Relaxed crystal structures

LaW2Al4 (I4/mmm), relaxed in r2SCAN:
{"group": "I4/mmm", "cell": {"a": 6.836, "c": 5.376}, "sites": [["La", "2a", 0, 0, 0], ["W", "4d", 0, 0.5, 0.25], ["Al", "8h", 0.3067, 0.3067, 0]]}

CaLaAl4Si4 (P-3m1), relaxed in r2SCAN:
{"group": "P-3m1", "cell": {"a": 4.182, "c": 14.088}, "sites": [["La", "1a", 0, 0, 0], ["Ca", "1b", 0, 0, 0.5], ["Si", "2d", "1/3", "2/3", 0.1372], ["Al", "2d", "1/3", "2/3", 0.3185], ["Al", "2d", "1/3", "2/3", 0.8132], ["Si", "2d", "1/3", "2/3", 0.633]]}

NaLaAl4Si4 (P-3m1), relaxed in r2SCAN:
{"group": "P-3m1", "cell": {"a": 4.155, "c": 14.484}, "sites": [["La", "1a", 0, 0, 0], ["Na", "1b", 0, 0, 0.5], ["Si", "2d", "1/3", "2/3", 0.1326], ["Al", "2d", "1/3", "2/3", 0.3198], ["Al", "2d", "1/3", "2/3", 0.8108], ["Si", "2d", "1/3", "2/3", 0.6375]]}

LiLaAl4Si4 (P-3m1), relaxed in r2SCAN:
{"group": "P-3m1", "cell": {"a": 4.14, "c": 13.788}, "sites": [["La", "1a", 0, 0, 0], ["Li", "1b", 0, 0, 0.5], ["Si", "2d", "1/3", "2/3", 0.14], ["Al", "2d", "1/3", "2/3", 0.3368], ["Al", "2d", "1/3", "2/3", 0.801], ["Si", "2d", "1/3", "2/3", 0.618]]}

KLaAl4Si4 (P-3m1), relaxed in r2SCAN:
{"group": "P-3m1", "cell": {"a": 4.17, "c": 15.303}, "sites": [["La", "1a", 0, 0, 0], ["K", "1b", 0, 0, 0.5], ["Si", "2d", "1/3", "2/3", 0.1253], ["Al", "2d", "1/3", "2/3", 0.3012], ["Al", "2d", "1/3", "2/3", 0.8214], ["Si", "2d", "1/3", "2/3", 0.6577]]}

NaLaAl4Si4 (P2/m), relaxed in r2SCAN:
{"group": "P2/m", "cell": {"a": 7.151, "b": 4.166, "c": 7.239, "beta": 90.05}, "sites": [["La", "1a", 0, 0, 0], ["Na", "1e", 0.5, 0.5, 0], ["Si", "2m", 0.3337, 0, 0.2721], ["Si", "2n", 0.834, 0.5, 0.2672], ["Al", "2m", 0.3334, 0, 0.6272], ["Al", "2n", 0.8297, 0.5, 0.6269]]}

CaLaBeAl3Si4 (P3m1), relaxed in r2SCAN:
{"group": "P3m1", "cell": {"a": 4.118, "c": 14.161}, "sites": [["La", "1a", 0, 0, 0], ["Ca", "1a", 0, 0, 0.4851], ["Si", "1b", "1/3", "2/3", 0.134], ["Al", "1c", "2/3", "1/3", 0.1893], ["Be", "1b", "1/3", "2/3", 0.3255], ["Si", "1c", "2/3", "1/3", 0.3601], ["Si", "1b", "1/3", "2/3", 0.6255], ["Al", "1c", "2/3", "1/3", 0.6751], ["Al", "1b", "1/3", "2/3", 0.8049], ["Si", "1c", "2/3", "1/3", 0.8593]]}

NaLaAl3Si5 (P3m1), relaxed in r2SCAN:
{"group": "P3m1", "cell": {"a": 4.147, "c": 14.357}, "sites": [["La", "1a", 0, 0, 0], ["Na", "1a", 0, 0, 0.5012], ["Si", "1b", "1/3", "2/3", 0.1351], ["Al", "1c", "2/3", "1/3", 0.1777], ["Si", "1b", "1/3", "2/3", 0.3054], ["Si", "1c", "2/3", "1/3", 0.3525], ["Si", "1b", "1/3", "2/3", 0.635], ["Al", "1c", "2/3", "1/3", 0.6786], ["Al", "1b", "1/3", "2/3", 0.8098], ["Si", "1c", "2/3", "1/3", 0.8663]]}

NaLaAl4Si4 (P-3m1), relaxed in PBEsol:
{"group": "P-3m1", "cell": {"a": 4.145, "c": 14.297}, "sites": [["La", "1a", 0, 0, 0], ["Na", "1b", 0, 0, 0.5], ["Si", "2d", "1/3", "2/3", 0.1302], ["Al", "2d", "1/3", "2/3", 0.3183], ["Al", "2d", "1/3", "2/3", 0.8131], ["Si", "2d", "1/3", "2/3", 0.6362]]}

NaLaAl4Si4 (C2/m), relaxed in r2SCAN:
{"group": "C2/m", "cell": {"a": 16.162, "b": 4.163, "c": 7.157, "beta": 116.67}, "sites": [["La", "2a", 0, 0, 0], ["Na", "2d", 0, 0.5, 0.5], ["Si", "4i", 0.1338, 0, 0.8029], ["Si", "4i", 0.6356, 0, 0.3045], ["Al", "4i", 0.3124, 0, 0.9816], ["Al", "4i", 0.8151, 0, 0.4759]]}

NaLaAl4Si4 (P4/mmm), relaxed in r2SCAN:
{"group": "P4/mmm", "cell": {"a": 4.092, "c": 11.478}, "sites": [["La", "1a", 0, 0, 0], ["Na", "1d", 0.5, 0.5, 0.5], ["Si", "2h", 0.5, 0.5, 0.1295], ["Al", "4i", 0, 0.5, 0.2598], ["Si", "2g", 0, 0, 0.3901]]}

NaYAl4Si4 (P4/mmm), no spin, relaxed in r2SCAN:
{"group": "P4/mmm", "cell": {"a": 4.035, "c": 11.207}, "sites": [["Y", "1a", 0, 0, 0], ["Na", "1d", 0.5, 0.5, 0.5], ["Si", "2h", 0.5, 0.5, 0.1141], ["Al", "4i", 0, 0.5, 0.2521], ["Si", "2g", 0, 0, 0.3883]]}
